Relaxed structures: amorphous SiO2/HfO2 with an oxide layer of 50% La and 50% V

Each slab has the added oxide between SiO2 below and HfO2 above. Learned potentials melted, quenched and relaxed it. DFT then relaxed only its middle, for up to 12 steps.

A slab (Hf24La4O112Si24V4), relaxed in r2SCAN:
168
Lattice="10.5 0 0 0 10.5 0 0 0 30" pbc="T T F"
O 1.223 1.496 5.444
O 0.797 4.043 5.437
O 8.543 4.627 5.413
O 10.306 6.548 5.435
O 3.434 2.932 5.728
O 5.775 4.204 5.674
O 0.224 9.252 5.773
Si 10.056 5 5.917
Si 1.808 2.898 6.053
Si 1.114 0.074 6.225
Si 7.151 4.893 6.237
O 6.842 6.506 6.269
O 2.092 7.518 6.265
Si 0.482 7.724 6.317
O 2.669 10.062 6.279
Si 4.738 3.371 6.631
O 4.549 8.046 6.575
Si 3.081 8.616 6.913
Si 5.918 7.465 7.206
O 5.706 2.26 7.401
O 10.038 4.964 7.549
O 0.391 0.531 7.594
O 1.788 3.089 7.691
O 7.397 4.171 7.684
O 6.677 8.809 7.688
O 8.363 1.619 7.779
O 4.088 4.281 7.827
O 0.072 7.45 7.893
Si 7.131 2.637 8.168
Si 9.507 0.617 8.401
O 5.611 6.534 8.498
O 2.691 8.867 8.478
O 8.942 9.605 8.506
Si 2.647 4.184 8.563
O 1.87 5.605 8.552
Si 0.286 5.98 8.573
Si 7.537 9.067 9.034
O 7.842 7.555 9.539
O 6.826 2.488 9.741
O 3.146 0.913 9.767
Si 6.602 6.547 9.827
Si 2.789 9.798 9.839
O 9.82 1.056 9.893
O 2.763 3.542 10.045
O 10.123 5.996 10.012
O 6.62 9.691 10.237
O 7.472 5.306 10.428
O 1.312 9.751 10.497
Si 2.652 2.104 10.801
O 4.005 9.207 10.761
O 5.703 7.23 11.007
Si 0.281 0.416 11.059
Si 8.982 5.61 11.071
Si 5.516 8.889 11.212
Si 6.707 2.397 11.322
O 1.198 1.727 11.362
O 9.554 4.252 11.701
O 8.168 2.133 11.975
O 5.757 3.549 12.018
O 5.852 1.186 12.077
O 3.464 2.236 12.196
O 9.879 10.349 12.218
O 8.817 6.678 12.267
Si 8.933 3.305 12.838
O 5.93 9.01 12.759
Si 4.907 2.362 12.865
O 0.753 7.287 13.222
La 7.985 10.325 13.383
O 3.41 6.758 13.493
O 10.157 2.596 13.627
Si 9.657 7.158 13.615
O 7.873 3.946 13.809
La 5.622 6.818 13.779
O 1.624 4.877 14.029
Si 1.938 6.525 14.04
O 8.838 8.429 14.106
O 5.006 2.411 14.444
V 0.862 3.411 14.634
O 9.689 6.05 14.8
O 1.996 2.261 14.95
O 6.756 5.933 15.501
O 7.625 0.964 15.586
O 1.779 6.989 15.651
La 7.197 3.59 15.922
O 0.078 3.774 16.064
O 4.42 6.8 16.087
O 6.886 8.852 16.127
La 3.674 1.974 16.508
O 1.627 9.915 16.512
Hf 10.49 5.928 16.611
V 6.918 10.445 16.766
O 5.362 0.467 16.96
V 3.119 6.672 17.032
Hf 7.508 6.959 17.034
O 5.124 3.64 17.063
O 2.009 5.098 17.081
O 9.394 7.613 17.123
O 8.712 5.059 17.269
O 2.928 8.086 17.949
V 1.742 9.732 18.08
O 7.752 0.309 18.323
O 3.093 0.302 18.487
O 0.208 0.267 18.554
O 6.674 5.816 18.582
O 7.314 3.15 18.656
O 3.772 5.714 18.658
O 7.369 8.233 18.676
O 0.209 5.651 18.814
O 0.568 8.417 18.81
Hf 9.16 9.171 18.909
Hf 5.436 4.164 18.979
Hf 1.983 4.404 18.971
O 3.36 2.943 19.054
O 0.461 3.083 19.202
Hf 9.086 4.14 19.18
Hf 7.2 1.458 20.118
Hf 3.854 1.227 20.236
Hf 0.103 1.346 20.256
O 5.496 2.591 20.277
Hf 7.087 6.938 20.276
Hf 0.482 7.036 20.351
Hf 3.815 6.965 20.368
O 9.101 7.863 20.439
O 8.897 2.535 20.486
O 5.426 7.986 20.492
O 8.985 0.021 20.611
O 5.509 0.179 20.65
O 8.724 5.319 20.674
O 1.995 5.38 20.716
O 5.409 5.383 20.741
O 2.168 7.996 20.699
O 1.943 0.597 20.776
O 0.203 1.296 22.371
O 3.71 1.293 22.366
O 7.215 1.293 22.366
O 0.213 6.548 22.38
O 3.719 6.548 22.371
O 7.214 6.546 22.375
O 0.211 4.022 22.569
O 3.714 4.019 22.557
O 7.213 4.018 22.566
O 0.209 9.268 22.572
O 3.71 9.268 22.565
O 7.213 9.265 22.567
Hf 5.462 10.382 22.848
Hf 1.964 5.138 22.855
Hf 5.464 5.137 22.854
Hf 8.961 5.138 22.861
Hf 1.96 10.385 22.854
Hf 8.96 10.385 22.855
Hf 3.712 2.55 23.948
Hf 0.21 2.55 23.956
Hf 7.21 2.545 23.952
Hf 0.211 7.801 23.965
Hf 3.712 7.799 23.958
Hf 7.211 7.798 23.962
O 1.959 1.258 24.322
O 5.462 1.254 24.317
O 8.957 1.255 24.328
O 1.97 6.506 24.33
O 5.463 6.504 24.331
O 8.96 6.505 24.337
O 1.965 3.698 24.377
O 5.459 3.696 24.378
O 8.959 3.697 24.385
O 1.961 8.949 24.386
O 5.461 8.947 24.381
O 8.959 8.949 24.39

A slab (Hf24La4O112Si24V4), relaxed in r2SCAN:
168
Lattice="10.5 0 0 0 10.5 0 0 0 30" pbc="T T F"
O 5.078 5.465 5.406
O 4.267 8.167 5.352
O 4.216 2.88 5.481
O 3.462 0.288 5.595
O 9.48 2.924 5.792
O 6.843 3.628 5.845
O 1.594 2.156 5.875
Si 5.203 6.975 6.031
O 1.657 8.867 5.991
Si 5.261 3.991 6.106
O 6.788 7.422 6.134
Si 3.259 9.254 6.102
O 10.28 0.239 6.228
Si 3.172 1.799 6.152
O 8.656 5.58 6.315
Si 0.085 1.847 6.424
Si 8.335 3.964 6.419
O 9.494 8.159 6.364
Si 0.212 9.227 6.715
Si 8.275 7.118 6.795
O 4.516 6.729 7.471
O 4.916 3.97 7.718
O 3.715 9.208 7.673
O 3.427 1.845 7.762
O 0.013 2.103 8.025
O 8.313 3.641 8
O 0.502 9.185 8.333
O 8.092 7.309 8.416
Si 3.869 7.798 8.471
Si 4.4 2.756 8.691
Si 9.313 2.744 8.893
O 2.362 7.375 8.899
O 5.733 1.923 9.086
O 8.398 1.477 9.229
Si 0.969 8.076 9.441
O 10.29 6.968 9.632
O 4.733 7.895 9.804
Si 8.676 7.071 9.873
Si 7.037 1.751 10.049
O 3.68 2.902 10.151
O 9.751 3.586 10.199
O 8.098 5.678 10.455
O 8.125 8.364 10.701
O 7.065 0.315 10.806
O 0.998 8.832 10.898
O 7.329 3.114 10.973
Si 8.541 4.248 11.085
Si 4.574 7.896 11.405
Si 7.873 9.664 11.624
Si 3.71 2.413 11.712
O 4.466 9.48 11.839
O 6.019 7.319 11.907
O 4.984 1.467 12.168
O 3.386 7.205 12.196
O 2.345 1.702 12.253
Si 0.167 8.702 12.305
O 9.345 9.755 12.349
O 10.151 7.144 12.415
O 3.824 3.822 12.511
O 9.107 4.637 12.55
Si 5.303 10.474 12.797
O 6.856 9.828 12.928
Si 9.405 6.036 13.357
Si 6.367 6.868 13.41
O 5.889 5.302 13.521
O 0.959 9.137 13.62
O 10.295 1.628 13.723
O 7.951 6.757 13.689
V 1.409 1.942 13.792
V 4.416 4.556 13.958
La 3.123 8.303 14.216
O 4.795 10.239 14.315
O 1.656 3.464 14.356
O 5.603 7.763 14.495
O 3.414 5.693 14.61
O 10.061 5.819 14.787
O 1.953 0.929 15.155
O 4.913 3.446 15.171
La 9.305 10.365 15.184
O 7.096 0.443 15.502
V 6.268 9.459 15.492
O 7.782 8.574 15.667
O 7.48 4.16 15.877
O 1.839 7.372 16.015
La 1.629 5.01 16.281
Si 6.03 3.771 16.409
La 8.282 6.223 16.435
V 1.742 0.963 16.931
O 5.356 9.214 16.862
O 0.101 1.607 16.963
O 10.271 9.007 17
O 2.244 9.739 17.001
O 5.48 5.153 17.095
Si 1.287 8.401 17.092
O 5.873 2.522 17.401
O 10.233 5.387 17.439
O 2.794 2.088 17.491
O 2.709 5.057 18.43
O 1.215 7.787 18.593
O 6.342 7.306 18.68
O 6.235 0.22 18.858
O 8.86 0.173 18.893
O 8.649 3.672 18.934
Hf 4.791 5.693 18.869
O 3.761 7.462 18.87
O 3.734 0.086 18.978
Hf 4.888 1.799 18.952
Hf 9.888 1.964 18.99
Hf 5.122 8.992 19.023
O 9.099 7.189 19.087
O 0.909 0.505 19.155
Hf 10.13 9.06 19.303
Hf 10.125 5.224 19.395
O 0.732 3.36 19.539
O 4.512 3.716 19.45
Hf 2.596 4.005 20.236
O 6.368 5.406 20.283
Hf 7.477 0.218 20.428
Hf 7.507 7.203 20.375
Hf 2.362 7.323 20.38
Hf 2.411 0.102 20.477
O 6.301 2.031 20.517
Hf 7.393 3.718 20.534
O 1.135 5.702 20.575
O 6.375 8.938 20.647
O 1.074 8.972 20.742
O 3.234 1.988 20.767
O 8.917 1.933 20.866
O 8.794 5.415 20.949
O 3.676 5.687 20.899
O 3.665 8.986 20.921
O 8.853 9.031 20.901
O 2.442 0.265 22.561
O 7.691 0.262 22.561
O 2.442 3.763 22.562
O 7.689 3.764 22.562
O 2.442 7.264 22.56
O 7.692 7.26 22.56
O 4.969 0.265 22.762
O 10.222 0.261 22.76
O 4.969 3.767 22.761
O 10.219 3.759 22.762
O 4.97 7.265 22.759
O 10.22 7.262 22.758
Hf 3.859 2.015 23.045
Hf 9.108 2.01 23.046
Hf 3.858 5.516 23.046
Hf 9.109 5.511 23.045
Hf 3.859 9.014 23.045
Hf 9.11 9.012 23.045
Hf 1.198 0.26 24.148
Hf 6.444 0.263 24.148
Hf 1.195 3.759 24.148
Hf 6.444 3.764 24.149
Hf 1.194 7.26 24.147
Hf 6.447 7.263 24.147
O 2.493 2.012 24.518
O 7.739 2.012 24.517
O 2.493 5.514 24.519
O 7.743 5.515 24.52
O 2.493 9.012 24.518
O 7.742 9.015 24.517
O 0.052 2.009 24.573
O 5.299 2.016 24.573
O 0.052 5.511 24.57
O 5.302 5.517 24.572
O 0.052 9.01 24.572
O 5.301 9.013 24.572

A slab (Hf24La4O112Si24V4), relaxed in r2SCAN:
168
Lattice="10.5 0 0 0 10.5 0 0 0 30" pbc="T T F"
O 6.141 0.869 5.28
O 4.824 8.987 5.401
O 6.362 3.542 5.507
O 5.346 5.989 5.459
O 8.602 1.873 5.567
O 3.577 0.885 5.901
Si 7.016 2.098 5.907
Si 4.957 0.007 6.009
O 0.947 1.643 6.041
O 10.083 3.88 6.03
O 1.465 5.712 6.135
O 9.335 6.486 6.091
Si 5.143 7.518 6.069
Si 9.977 2.309 6.376
Si 5.979 4.816 6.437
O 6.708 7.78 6.549
Si 10.425 5.354 6.587
Si 2.174 0.802 6.721
O 1.809 9.721 6.693
O 3.753 7.246 6.932
Si 7.979 6.825 6.967
O 7.331 5.355 7.156
Si 2.366 6.455 7.286
O 6.782 2.084 7.52
O 5.356 10.391 7.606
O 5.014 4.557 7.717
O 1.222 7.476 7.831
O 9.706 1.882 7.923
Si 1.21 9.049 8.041
O 10.347 5.186 8.202
O 2.41 1.189 8.317
O 8.545 7.534 8.287
O 10.334 9.829 8.316
Si 6.513 0.741 8.377
O 2.702 5.34 8.413
O 7.905 10.429 8.396
Si 9.359 0.531 8.757
Si 4.13 4.897 9.034
O 2.445 9.23 9.102
Si 2.481 0.232 9.695
Si 10.002 5.111 9.8
O 4.857 6.127 9.81
O 6.136 1.198 9.851
Si 8.538 7.652 9.911
O 3.932 3.714 10.169
O 9.443 1.074 10.271
O 8.805 6.098 10.305
O 9.633 3.657 10.419
O 0.834 5.731 10.46
O 9.667 8.678 10.472
O 3.748 0.595 10.609
O 7.163 8.184 10.577
O 1.209 0.118 10.698
Si 5.254 0.823 11.127
Si 9.818 2.302 11.315
Si 4.555 6.376 11.385
Si 0.305 9.424 11.39
Si 1.455 6.586 11.645
O 1.347 8.191 11.583
O 3.006 6.166 11.662
V 4.355 3.6 11.886
O 5.003 7.782 11.909
Si 6.43 8.576 11.983
O 5.903 10.14 11.964
O 5.277 2.163 12.085
O 0.753 2.407 12.08
O 5.252 5.052 12.146
O 8.815 1.896 12.552
O 10.134 10.078 12.695
O 3.106 3.503 12.96
O 0.8 6.109 13.043
O 7.108 8.309 13.36
Si 9.338 0.722 13.599
O 2.686 0.491 13.724
Hf 1.696 2.168 13.84
O 1.668 8.557 14.297
V 1.421 6.813 14.536
O 8.266 0.099 14.551
O 10.476 1.43 14.585
O 2.892 6.142 14.837
Si 2.542 9.815 14.855
La 6.399 9.564 15.188
O 0.311 6.261 15.639
O 3.909 9.352 15.579
O 6.306 1.636 15.691
O 1.819 2.72 15.868
O 1.703 0.016 16.075
O 6.384 7.386 16.321
Hf 0.371 1.448 16.898
La 3.988 6.742 16.93
V 7.237 1.568 17.032
O 8.97 1.953 16.972
O 4.478 4.324 17.121
O 1.899 7.976 17.112
O 9.093 7.175 17.275
V 7.475 6.773 17.493
O 7.153 10.483 17.52
Hf 2.764 3.436 17.572
O 7.189 5.108 17.734
O 1.95 5.243 17.682
Hf 0.554 6.665 17.681
Hf 2.63 9.835 17.846
O 3.384 1.268 18.124
O 4.197 8.654 18.328
O 0.693 0.045 18.352
O 6.523 2.456 18.45
O 0.936 2.695 18.475
Hf 5.678 4.253 18.787
O 6.98 7.444 18.955
O 4.186 6.184 19.313
O 0.587 7.716 19.424
O 3.671 3.435 19.523
O 10.237 4.982 19.595
O 2.867 9.954 20.066
Hf 3.648 1.437 20.178
La 7.324 1.059 20.279
Hf 4.207 8.294 20.302
Hf 0.472 3.224 20.396
O 8.637 9.688 20.413
O 5.847 9.529 20.458
La 0.384 10.034 20.643
O 5.683 4.477 20.706
Hf 0.483 6.332 20.803
Hf 7.387 8.179 20.76
O 9.494 1.954 21.012
Hf 3.823 5.157 21.002
O 1.93 1.825 21.121
O 1.814 4.65 21.055
O 5.336 1.688 21.165
O 2.475 7.123 21.231
O 5.573 7.128 21.309
O 9.136 7.092 21.287
O 0.391 3.333 22.867
O 3.884 3.336 22.866
O 7.392 3.333 22.864
O 0.39 8.583 22.863
O 3.884 8.585 22.862
O 7.392 8.583 22.86
O 0.394 0.806 23.057
O 3.892 0.81 23.056
O 7.394 0.808 23.058
O 0.395 6.055 23.058
O 3.892 6.059 23.057
O 7.394 6.057 23.052
Hf 5.644 1.925 23.349
Hf 9.144 1.925 23.35
Hf 2.142 7.176 23.349
Hf 5.644 7.175 23.344
Hf 9.145 7.174 23.345
Hf 2.142 1.927 23.35
Hf 3.892 4.593 24.449
Hf 7.395 4.591 24.445
Hf 0.393 9.838 24.447
Hf 3.892 9.842 24.447
Hf 7.394 9.837 24.445
Hf 0.394 4.59 24.451
O 2.142 3.3 24.822
O 5.642 3.3 24.817
O 9.143 3.297 24.82
O 2.14 8.549 24.818
O 5.643 8.549 24.812
O 9.142 8.546 24.815
O 2.144 0.491 24.876
O 5.643 0.489 24.875
O 9.144 0.488 24.877
O 2.145 5.742 24.878
O 5.646 5.741 24.872
O 9.142 5.74 24.874

A slab (Hf24La4O112Si24V4), relaxed in r2SCAN:
168
Lattice="10.5 0 0 0 10.5 0 0 0 30" pbc="T T F"
O 1.266 4.502 5.346
O 9.204 5.132 5.523
O 0.423 7.21 5.455
O 2.024 1.841 5.672
O 6.231 4.824 5.711
O 1.295 9.807 5.739
O 7.524 7.031 5.78
Si 0.225 5.643 5.911
O 9.134 9.117 5.894
O 6.347 9.361 5.861
O 3.734 3.728 6.055
Si 7.704 5.474 6.117
Si 2.143 3.384 6.175
Si 0.193 8.676 6.179
Si 7.675 8.526 6.341
O 3.873 10.435 6.263
Si 2.305 0.413 6.405
Si 4.957 4.532 6.74
Si 5.14 9.681 6.936
O 4.251 5.845 7.378
O 0.579 5.734 7.504
O 1.551 3.405 7.717
O 7.866 5.01 7.666
O 4.654 8.32 7.675
O 0.396 8.59 7.771
O 2.048 0.667 7.989
O 5.615 3.677 7.956
O 7.579 8.41 7.967
O 5.914 10.472 8.138
O 7.849 2.363 8.405
Si 7.139 3.821 8.485
Si 4.088 7.032 8.465
Si 1.022 4.642 8.629
O 2.556 7.418 8.816
Si 7.001 9.549 8.961
Si 1.189 8.236 9.119
O 10.404 1.41 9.247
O 8.287 10.449 9.289
Si 1.378 0.744 9.448
Si 8.782 1.465 9.472
O 10.07 4.664 9.469
O 2.061 5.018 9.783
O 4.876 6.453 9.761
O 6.958 4.316 10.026
O 0.203 7.303 10.041
O 1.374 9.647 9.966
O 4.252 3.504 10.232
O 6.378 8.922 10.299
O 2.3 1.625 10.458
V 5.342 4.876 10.523
Si 9.939 5.897 10.549
O 8.554 1.817 11.04
O 8.531 6.348 11.15
Si 3.248 2.708 11.246
Si 1.939 5.285 11.445
O 0.334 5.415 11.813
O 2.558 6.659 11.874
Si 6.363 9.047 11.912
O 2.378 3.83 12.017
O 5.415 5.073 12.074
Si 8.681 0.782 12.313
O 4.198 1.994 12.339
O 4.859 9.284 12.432
O 7.292 10.317 12.362
O 9.905 10.257 12.375
La 0.985 8.349 12.588
O 6.958 7.739 12.668
Si 8.227 6.679 12.755
O 9.396 7.591 13.43
O 7.953 5.333 13.571
O 8.557 1.58 13.714
O 2.692 8.744 13.914
Si 4.152 9.347 13.913
Si 4.251 1.938 13.953
O 3.994 0.411 14.36
O 5.735 2.308 14.62
O 3.175 2.93 14.617
La 8.28 9.467 14.713
La 8.215 3.52 14.831
O 5.257 8.748 14.976
O 10.041 9.996 15.866
O 1.509 4.494 16.044
O 8.234 7.523 16.134
O 6.328 0.169 16.166
Si 5.831 1.717 16.183
V 2.97 3.699 16.235
O 9.496 4.989 16.377
O 4.058 4.884 16.542
O 10.348 2.231 16.744
O 4.355 1.958 16.811
V 5.167 9.233 16.756
O 7.032 2.557 16.866
V 9.337 6.607 16.945
O 3.581 8.914 16.951
O 0.337 7.285 17.126
O 5.926 7.888 17.446
Hf 0.046 0.371 17.482
Hf 0.315 3.829 17.689
O 2.345 3.049 17.86
La 3.672 6.745 18.236
O 5.108 10.429 18.44
O 8.762 3.775 18.515
O 1.908 0.488 18.554
O 8.883 0.815 18.649
O 1.6 5.601 18.739
O 8.911 6.456 18.736
O 10.269 9.271 18.736
Hf 3.665 1.626 18.759
Hf 7.497 2.259 18.926
O 5.636 5.411 18.891
O 5.502 2.492 19.202
Hf 6.792 7.081 19.264
Hf 0.433 7.375 19.364
O 2.243 8.186 19.459
O 0.287 3.537 19.818
O 7.502 8.847 19.872
O 5.13 7.971 19.953
O 3.416 3.114 20.27
Hf 8.956 4.697 20.311
Hf 1.739 9.931 20.349
Hf 5.622 9.861 20.29
Hf 9.098 10.02 20.328
Hf 5.283 4.172 20.399
Hf 1.96 4.493 20.421
O 7.337 3.484 20.586
O 3.693 0.356 20.656
O 7.233 0.713 20.735
O 3.696 5.642 20.757
O 0.224 0.716 20.86
O 0.164 5.901 20.854
O 7.378 6.04 20.851
O 0.114 8.595 20.955
O 1.967 4.724 22.469
O 5.47 4.716 22.472
O 8.967 4.72 22.469
O 1.962 9.97 22.469
O 5.468 9.967 22.474
O 8.958 9.97 22.472
O 1.967 1.995 22.67
O 5.467 1.991 22.677
O 8.965 1.995 22.673
O 1.965 7.247 22.654
O 5.464 7.241 22.662
O 8.962 7.244 22.659
Hf 0.213 6.13 22.947
Hf 0.214 0.88 22.958
Hf 3.715 0.88 22.965
Hf 7.216 0.878 22.965
Hf 3.713 6.128 22.952
Hf 7.214 6.125 22.952
Hf 1.963 8.711 24.048
Hf 1.967 3.466 24.055
Hf 5.469 3.463 24.059
Hf 8.969 3.466 24.057
Hf 5.465 8.708 24.052
Hf 8.963 8.709 24.051
O 0.216 4.755 24.42
O 3.714 4.754 24.424
O 7.219 4.753 24.427
O 0.21 10 24.423
O 3.71 9.999 24.427
O 7.213 9.997 24.432
O 0.218 2.314 24.486
O 3.716 2.314 24.491
O 7.218 2.312 24.493
O 0.215 7.559 24.474
O 3.711 7.559 24.478
O 7.214 7.557 24.479

A slab (Hf24La4O112Si24V4), relaxed in r2SCAN:
168
Lattice="10.5 0 0 0 10.5 0 0 0 30" pbc="T T F"
O 4.432 2.27 5.385
O 1.666 3.479 5.502
O 6.175 0.134 5.67
O 9.395 3.806 5.729
O 7.003 2.709 5.803
Si 5.783 1.675 6.112
Si 3.135 2.977 6.118
O 8.606 9.774 6.054
O 7.207 5.324 6.345
O 6.801 7.912 6.327
O 0.163 8.031 6.377
Si 0.353 3.848 6.453
Si 7.929 3.869 6.455
Si 7.053 9.508 6.496
O 0.58 0.2 6.61
O 3.737 4.37 6.683
O 2.503 6.864 6.83
Si 10.016 9.482 6.793
O 2.725 1.775 7.123
O 0.433 5.36 7.07
Si 6.63 6.561 7.232
Si 0.928 6.899 7.283
Si 3.577 5.791 7.429
O 5.041 6.431 7.52
Si 1.262 1.297 7.613
O 0.365 2.667 7.6
O 5.627 1.62 7.746
O 8.175 3.65 8.042
O 6.676 9.743 8.069
O 9.646 9.429 8.361
O 7.392 6.573 8.676
Si 6.426 0.661 8.804
O 0.65 7.372 8.838
O 2.892 5.455 8.86
O 1.536 0.612 9.042
O 7.923 1.244 9.067
Si 8.022 2.854 9.435
Si 10.156 8.455 9.556
O 6.545 3.372 9.969
O 5.511 0.512 10.137
Si 7.527 7.058 10.207
Si 3.257 4.885 10.332
O 9.043 7.64 10.371
O 2.937 3.29 10.516
Si 1.55 10.479 10.499
O 9.062 3.017 10.638
O 0.295 9.49 10.648
O 4.779 5.1 10.837
O 2.843 9.532 10.812
O 6.583 8.15 10.883
Si 6.277 4.481 11.138
O 7.364 5.69 11.066
O 2.191 5.593 11.304
O 1.687 1.234 11.548
Si 5.48 0.604 11.741
Si 2.857 2.322 11.786
O 4.326 1.709 12.181
Si 3.319 9.104 12.293
O 6.917 0.688 12.423
O 4.823 9.718 12.447
O 0.689 7.388 12.549
O 6.552 3.787 12.551
Si 2.032 6.516 12.592
O 3.327 7.523 12.615
La 8.549 2.724 12.789
La 7.082 8.659 13.005
O 2.612 3.07 13.247
O 9.34 9.393 13.358
O 2.328 9.767 13.396
O 8.635 6.983 13.78
V 10.004 7.928 13.788
O 0.039 3.607 13.902
O 1.959 5.567 13.902
Si 1.524 4.021 14.167
O 4.715 4.704 14.434
O 6.159 2.153 14.782
Hf 4.198 2.673 14.839
O 5.54 7.384 14.788
Si 2.226 10.392 14.874
O 0.894 0.783 15.012
O 3.606 0.745 15.104
O 8.785 1.226 15.06
O 6.474 9.943 15.26
V 5.426 5.83 15.427
O 0.174 8.03 15.364
V 7.096 1.002 15.606
O 2.332 3.707 15.589
O 7.069 5.223 15.806
Si 10.127 1.024 16.008
O 2.35 9.248 16.025
La 4.662 9.074 16.432
O 4.445 2.884 16.801
O 4.327 6.074 16.788
O 10.284 2.303 16.944
O 9.928 10.241 16.99
O 6.897 1.239 17.216
Hf 0.571 8.614 17.272
Hf 3.151 4.304 17.421
V 7.63 5.345 17.503
O 10.18 6.961 17.819
O 7.597 6.934 17.913
O 6.293 4.688 18.234
O 1.679 3.51 18.515
O 2.248 5.875 18.534
O 1.835 0.744 18.556
O 8.894 4.7 18.609
O 2.243 8.659 18.557
O 5.172 9.796 18.597
Hf 0.372 2.02 18.826
La 5.328 1.817 19.059
O 4.111 3.895 19.278
Hf 3.477 7.271 19.303
O 5.43 7.092 19.443
O 10.125 8.917 19.394
O 8.867 1.783 19.463
Hf 9.142 7.093 19.467
O 7.718 8.556 20.106
Hf 2.178 10.11 20.134
Hf 1.639 4.76 20.16
Hf 5.561 5.053 20.174
Hf 8.879 10.329 20.204
O 6.668 3.285 20.364
Hf 8.614 3.753 20.385
Hf 5.756 9.101 20.351
O 0.157 3.388 20.467
O 6.918 0.411 20.644
O 0.154 6.104 20.611
O 0.302 0.586 20.688
O 3.677 0.823 20.665
O 7.496 5.776 20.66
O 3.667 8.652 20.706
O 3.528 5.841 20.761
O 1.924 4.708 22.32
O 5.423 4.71 22.318
O 8.932 4.709 22.32
O 1.925 9.958 22.319
O 5.426 9.962 22.319
O 8.932 9.957 22.32
O 1.924 1.986 22.515
O 5.421 1.989 22.512
O 8.922 1.986 22.517
O 1.921 7.236 22.519
O 5.421 7.237 22.516
O 8.918 7.235 22.518
Hf 0.173 0.873 22.803
Hf 3.672 0.874 22.803
Hf 7.171 0.876 22.804
Hf 0.17 6.123 22.806
Hf 3.67 6.125 22.805
Hf 7.169 6.125 22.806
Hf 1.924 3.459 23.904
Hf 5.422 3.46 23.903
Hf 8.925 3.46 23.904
Hf 1.922 8.71 23.905
Hf 5.421 8.711 23.904
Hf 8.922 8.709 23.905
O 0.173 2.313 24.327
O 3.674 2.314 24.329
O 7.17 2.315 24.328
O 0.174 4.754 24.279
O 3.672 4.756 24.277
O 7.173 4.754 24.275
O 0.169 7.563 24.329
O 3.672 7.565 24.33
O 7.167 7.563 24.332
O 0.174 10.003 24.277
O 3.671 10.005 24.276
O 7.173 10.005 24.274
